Relaxed structures from a DFT study of H2 adsorbed on Rh(111) precovered with 6.0 I per nm²

They can include metastable forms and reference structures, such as a clean host or a free molecule. Learned potentials proposed many of the starting structures, and made any amorphous part.

A slab (H2I6Rh64), relaxed in rev-vdW-DF2 with the first 32 atoms held:
72
Lattice="10.7803 0 0 -5.3901 9.336 0 0 0 25" pbc="T T F"
Rh 0 1.556 6
Rh 2.695 1.556 6
Rh 5.39 1.556 6
Rh 8.085 1.556 6
Rh -1.347 3.89 6
Rh 1.347 3.89 6
Rh 4.043 3.89 6
Rh 6.738 3.89 6
Rh -2.695 6.224 6
Rh 0 6.224 6
Rh 2.695 6.224 6
Rh 5.39 6.224 6
Rh -4.043 8.558 6
Rh -1.348 8.558 6
Rh 1.348 8.558 6
Rh 4.043 8.558 6
Rh 1.347 0.778 8.2
Rh 4.043 0.778 8.2
Rh 6.738 0.778 8.2
Rh 9.433 0.778 8.2
Rh 0 3.112 8.2
Rh 2.695 3.112 8.2
Rh 5.39 3.112 8.2
Rh 8.085 3.112 8.2
Rh -1.347 5.446 8.2
Rh 1.347 5.446 8.2
Rh 4.043 5.446 8.2
Rh 6.738 5.446 8.2
Rh -2.695 7.78 8.2
Rh 0 7.78 8.2
Rh 2.695 7.78 8.2
Rh 5.39 7.78 8.2
Rh -0.004 0.01 10.388
Rh 5.388 0.001 10.371
Rh 1.342 2.335 10.371
Rh 4.037 2.337 10.384
Rh 6.731 2.344 10.373
Rh 9.425 2.324 10.368
Rh -0.003 4.671 10.373
Rh 2.683 4.664 10.373
Rh 5.385 4.672 10.368
Rh 8.079 4.666 10.371
Rh -1.353 7.005 10.371
Rh 1.356 7.005 10.369
Rh 4.048 7.005 10.392
Rh 6.726 7.014 10.37
Rh -2.692 9.334 10.372
Rh 2.69 9.33 10.396
Rh -0.034 1.555 12.539
Rh 2.703 1.567 12.542
Rh 5.368 1.562 12.54
Rh -1.376 3.908 12.523
Rh 4.042 3.876 12.547
Rh -2.677 6.238 12.524
Rh -0.008 6.199 12.524
Rh 5.396 6.251 12.54
Rh 1.352 8.539 12.542
Rh 8.063 1.556 12.56
Rh 1.35 3.899 12.571
Rh 6.736 3.884 12.563
Rh 2.703 6.214 12.553
Rh -4.043 8.576 12.556
Rh -1.364 8.561 12.566
Rh 4.032 8.559 12.649
H 3.7 8.248 14.284
H 4.355 8.875 14.285
I 2.329 0.327 14.84
I 6.641 1.878 14.827
I -0.382 3.041 14.784
I 3.123 4.816 14.83
I 6.84 5.829 14.787
I 0.236 7.496 14.792

A slab (H2I6Rh64), relaxed in rev-vdW-DF2 with the first 32 atoms held:
72
Lattice="10.7803 0 0 -5.3901 9.336 0 0 0 25" pbc="T T F"
Rh 0 1.556 6
Rh 2.695 1.556 6
Rh 5.39 1.556 6
Rh 8.085 1.556 6
Rh -1.347 3.89 6
Rh 1.347 3.89 6
Rh 4.043 3.89 6
Rh 6.738 3.89 6
Rh -2.695 6.224 6
Rh 0 6.224 6
Rh 2.695 6.224 6
Rh 5.39 6.224 6
Rh -4.043 8.558 6
Rh -1.348 8.558 6
Rh 1.348 8.558 6
Rh 4.043 8.558 6
Rh 1.347 0.778 8.2
Rh 4.043 0.778 8.2
Rh 6.738 0.778 8.2
Rh 9.433 0.778 8.2
Rh 0 3.112 8.2
Rh 2.695 3.112 8.2
Rh 5.39 3.112 8.2
Rh 8.085 3.112 8.2
Rh -1.347 5.446 8.2
Rh 1.347 5.446 8.2
Rh 4.043 5.446 8.2
Rh 6.738 5.446 8.2
Rh -2.695 7.78 8.2
Rh 0 7.78 8.2
Rh 2.695 7.78 8.2
Rh 5.39 7.78 8.2
Rh 2.689 0.002 10.368
Rh 5.377 0.001 10.373
Rh 8.088 0.007 10.396
Rh 1.345 2.346 10.373
Rh 4.037 2.337 10.384
Rh 6.735 2.335 10.371
Rh 9.434 2.325 10.369
Rh -0.005 4.668 10.373
Rh 2.691 4.673 10.372
Rh 5.393 4.666 10.372
Rh 8.079 4.671 10.371
Rh -1.349 7.008 10.371
Rh 1.352 7.014 10.369
Rh 4.032 7.002 10.389
Rh 6.72 7.006 10.37
Rh 5.391 9.331 10.39
Rh 2.707 1.563 12.548
Rh 5.373 1.572 12.54
Rh 8.103 1.56 12.541
Rh -1.331 3.909 12.524
Rh 4.036 3.877 12.542
Rh -2.7 6.201 12.524
Rh -0.031 6.239 12.523
Rh 2.677 6.252 12.54
Rh -4.065 8.539 12.539
Rh 0.011 1.553 12.553
Rh 1.34 3.882 12.571
Rh 6.727 3.902 12.566
Rh 5.372 6.215 12.556
Rh -1.345 8.563 12.563
Rh 1.334 8.577 12.561
Rh 4.033 8.564 12.646
H 3.83 8.177 14.288
H 4.237 8.984 14.279
I 5.738 0.313 14.828
I 1.434 1.894 14.829
I 8.444 3.047 14.79
I 4.919 4.831 14.84
I 1.214 5.814 14.785
I -2.974 7.503 14.785

A slab (H2I6Rh64), relaxed in rev-vdW-DF2 with the first 32 atoms held:
72
Lattice="10.7803 0 0 -5.3901 9.336 0 0 0 25" pbc="T T F"
Rh 0 1.556 6
Rh 2.695 1.556 6
Rh 5.39 1.556 6
Rh 8.085 1.556 6
Rh -1.347 3.89 6
Rh 1.347 3.89 6
Rh 4.043 3.89 6
Rh 6.738 3.89 6
Rh -2.695 6.224 6
Rh 0 6.224 6
Rh 2.695 6.224 6
Rh 5.39 6.224 6
Rh -4.043 8.558 6
Rh -1.348 8.558 6
Rh 1.348 8.558 6
Rh 4.043 8.558 6
Rh 1.347 0.778 8.2
Rh 4.043 0.778 8.2
Rh 6.738 0.778 8.2
Rh 9.433 0.778 8.2
Rh 0 3.112 8.2
Rh 2.695 3.112 8.2
Rh 5.39 3.112 8.2
Rh 8.085 3.112 8.2
Rh -1.347 5.446 8.2
Rh 1.347 5.446 8.2
Rh 4.043 5.446 8.2
Rh 6.738 5.446 8.2
Rh -2.695 7.78 8.2
Rh 0 7.78 8.2
Rh 2.695 7.78 8.2
Rh 5.39 7.78 8.2
Rh 2.692 0.007 10.397
Rh 1.342 2.331 10.367
Rh 4.037 2.336 10.365
Rh 6.734 2.337 10.376
Rh 9.428 2.331 10.356
Rh -2.692 4.675 10.362
Rh -0.003 4.673 10.387
Rh 2.682 4.683 10.37
Rh 5.388 4.67 10.366
Rh -4.043 7.016 10.385
Rh -1.363 7.009 10.395
Rh 1.335 7.008 10.382
Rh 4.046 7.001 10.375
Rh -0.001 9.332 10.358
Rh 2.693 9.334 10.377
Rh 5.387 9.334 10.401
Rh 2.682 1.548 12.544
Rh 5.391 1.58 12.536
Rh 8.071 1.559 12.542
Rh -1.345 3.887 12.539
Rh 1.334 3.913 12.532
Rh 4.059 3.906 12.53
Rh 6.724 3.86 12.521
Rh 2.694 6.228 12.548
Rh 5.38 6.231 12.546
Rh 1.326 8.568 12.546
Rh -0.008 1.545 12.555
Rh -2.689 6.234 12.552
Rh -0.014 6.207 12.64
Rh -4.037 8.572 12.629
Rh -1.362 8.562 12.56
Rh 4.045 8.55 12.555
H -0.548 6.177 14.245
H 0.359 6.079 14.286
I 5.408 0.144 14.743
I 9.406 2.322 14.735
I 2.724 3.248 14.717
I 6.782 5.287 14.715
I 3.345 7.364 14.857
I -3.879 8.887 15.238

A slab (H2I6Rh64), relaxed in rev-vdW-DF2 with the first 32 atoms held:
72
Lattice="10.7803 0 0 -5.3901 9.336 0 0 0 25" pbc="T T F"
Rh 0 1.556 6
Rh 2.695 1.556 6
Rh 5.39 1.556 6
Rh 8.085 1.556 6
Rh -1.347 3.89 6
Rh 1.347 3.89 6
Rh 4.043 3.89 6
Rh 6.738 3.89 6
Rh -2.695 6.224 6
Rh 0 6.224 6
Rh 2.695 6.224 6
Rh 5.39 6.224 6
Rh -4.043 8.558 6
Rh -1.348 8.558 6
Rh 1.348 8.558 6
Rh 4.043 8.558 6
Rh 1.347 0.778 8.2
Rh 4.043 0.778 8.2
Rh 6.738 0.778 8.2
Rh 9.433 0.778 8.2
Rh 0 3.112 8.2
Rh 2.695 3.112 8.2
Rh 5.39 3.112 8.2
Rh 8.085 3.112 8.2
Rh -1.347 5.446 8.2
Rh 1.347 5.446 8.2
Rh 4.043 5.446 8.2
Rh 6.738 5.446 8.2
Rh -2.695 7.78 8.2
Rh 0 7.78 8.2
Rh 2.695 7.78 8.2
Rh 5.39 7.78 8.2
Rh -0.002 0.006 10.369
Rh 2.696 0.01 10.368
Rh 5.386 0.002 10.375
Rh 8.079 0.004 10.366
Rh -1.349 2.349 10.385
Rh 1.333 2.338 10.379
Rh 4.039 2.344 10.366
Rh 6.751 2.339 10.378
Rh -2.694 4.678 10.4
Rh -0.007 4.668 10.401
Rh 2.689 4.67 10.378
Rh 5.385 4.667 10.359
Rh -1.348 6.997 10.369
Rh 1.345 7 10.359
Rh 4.04 7.005 10.379
Rh 6.733 7.003 10.37
Rh 5.397 1.55 12.51
Rh 4.055 3.89 12.546
Rh 5.379 6.245 12.547
Rh 4.046 8.531 12.524
Rh -4.066 8.575 12.531
Rh -1.331 8.602 12.544
Rh 0.004 1.564 12.555
Rh 2.711 1.56 12.551
Rh 8.043 1.57 12.555
Rh -1.364 3.907 12.635
Rh 1.337 3.885 12.556
Rh 6.74 3.879 12.567
Rh -2.691 6.22 12.551
Rh 0.001 6.218 12.551
Rh 2.701 6.233 12.553
Rh 1.324 8.581 12.557
I 9.335 0.641 14.705
I 5.403 4.731 14.728
I 1.37 7.003 14.733
I -2.731 7.928 14.712
I 2.038 2.678 14.841
I -1.494 4.239 15.247
H 7.346 5.859 17.735
H 6.968 6.232 18.266

A slab (H2I6Rh64), relaxed in rev-vdW-DF2 with the first 32 atoms held:
72
Lattice="10.7803 0 0 -5.3901 9.336 0 0 0 25" pbc="T T F"
Rh 0 1.556 6
Rh 2.695 1.556 6
Rh 5.39 1.556 6
Rh 8.085 1.556 6
Rh -1.347 3.89 6
Rh 1.347 3.89 6
Rh 4.043 3.89 6
Rh 6.738 3.89 6
Rh -2.695 6.224 6
Rh 0 6.224 6
Rh 2.695 6.224 6
Rh 5.39 6.224 6
Rh -4.043 8.558 6
Rh -1.348 8.558 6
Rh 1.348 8.558 6
Rh 4.043 8.558 6
Rh 1.347 0.778 8.2
Rh 4.043 0.778 8.2
Rh 6.738 0.778 8.2
Rh 9.433 0.778 8.2
Rh 0 3.112 8.2
Rh 2.695 3.112 8.2
Rh 5.39 3.112 8.2
Rh 8.085 3.112 8.2
Rh -1.347 5.446 8.2
Rh 1.347 5.446 8.2
Rh 4.043 5.446 8.2
Rh 6.738 5.446 8.2
Rh -2.695 7.78 8.2
Rh 0 7.78 8.2
Rh 2.695 7.78 8.2
Rh 5.39 7.78 8.2
Rh 5.388 0.01 10.373
Rh 8.073 -0.001 10.394
Rh 10.774 0 10.359
Rh -1.345 2.331 10.377
Rh 1.341 2.34 10.367
Rh 4.033 2.333 10.366
Rh 6.739 2.341 10.371
Rh -0.01 4.68 10.388
Rh 2.696 4.668 10.372
Rh 5.394 4.669 10.37
Rh 8.073 4.664 10.379
Rh -4.048 7.011 10.379
Rh -1.344 6.991 10.387
Rh 1.348 7.005 10.379
Rh 4.033 6.997 10.395
Rh -2.694 9.332 10.365
Rh 5.386 1.547 12.536
Rh -0.019 1.561 12.542
Rh 2.709 1.569 12.524
Rh 1.347 3.875 12.526
Rh 4.03 3.898 12.531
Rh 6.734 3.894 12.54
Rh -4.056 8.546 12.538
Rh 4.016 8.549 12.522
Rh -1.361 8.571 12.527
Rh 8.102 1.533 12.569
Rh -1.342 3.897 12.56
Rh -2.688 6.238 12.563
Rh -0.027 6.212 12.568
Rh 2.72 6.227 12.576
Rh 5.37 6.254 12.572
Rh 1.364 8.585 12.575
I 1.39 0.816 14.719
I 4.923 2.861 14.795
I 1.724 5.102 14.818
I 6.753 6.249 14.846
I -0.101 8.317 14.813
I 8.767 2.743 14.853
H 3.471 8.18 16.345
H 3.766 8.444 16.984

A slab (H2I6Rh64), relaxed in rev-vdW-DF2 with the first 32 atoms held:
72
Lattice="10.7803 0 0 -5.3901 9.336 0 0 0 25" pbc="T T F"
Rh 0 1.556 6
Rh 2.695 1.556 6
Rh 5.39 1.556 6
Rh 8.085 1.556 6
Rh -1.347 3.89 6
Rh 1.347 3.89 6
Rh 4.043 3.89 6
Rh 6.738 3.89 6
Rh -2.695 6.224 6
Rh 0 6.224 6
Rh 2.695 6.224 6
Rh 5.39 6.224 6
Rh -4.043 8.558 6
Rh -1.348 8.558 6
Rh 1.348 8.558 6
Rh 4.043 8.558 6
Rh 1.347 0.778 8.2
Rh 4.043 0.778 8.2
Rh 6.738 0.778 8.2
Rh 9.433 0.778 8.2
Rh 0 3.112 8.2
Rh 2.695 3.112 8.2
Rh 5.39 3.112 8.2
Rh 8.085 3.112 8.2
Rh -1.347 5.446 8.2
Rh 1.347 5.446 8.2
Rh 4.043 5.446 8.2
Rh 6.738 5.446 8.2
Rh -2.695 7.78 8.2
Rh 0 7.78 8.2
Rh 2.695 7.78 8.2
Rh 5.39 7.78 8.2
Rh -0.001 0.005 10.371
Rh 2.694 0.005 10.363
Rh 5.388 0.003 10.378
Rh 8.078 0.01 10.374
Rh -1.341 2.335 10.377
Rh 1.341 2.35 10.389
Rh 4.025 2.339 10.38
Rh 6.733 2.343 10.364
Rh -0.002 4.668 10.405
Rh 2.688 4.677 10.4
Rh 5.387 4.67 10.361
Rh 8.084 4.667 10.381
Rh -1.352 6.999 10.361
Rh 1.344 6.997 10.371
Rh 4.037 7.004 10.37
Rh 6.734 7.005 10.38
Rh 5.374 1.555 12.515
Rh -2.71 6.231 12.545
Rh 2.683 6.219 12.548
Rh -4.056 8.53 12.524
Rh 1.319 8.607 12.545
Rh 4.059 8.578 12.532
Rh -0.014 1.566 12.556
Rh 2.729 1.565 12.551
Rh 8.059 1.565 12.551
Rh -1.348 3.882 12.559
Rh 1.355 3.905 12.637
Rh 4.028 3.875 12.559
Rh 6.716 3.891 12.551
Rh -0.008 6.218 12.559
Rh 5.39 6.246 12.551
Rh -1.336 8.574 12.554
I 1.43 0.644 14.698
I 5.393 4.728 14.725
I -1.371 7.001 14.735
I 2.715 7.915 14.704
I 8.727 2.675 14.856
I 1.496 4.231 15.255
H 4.521 1.341 16.671
H 5.086 0.862 16.806
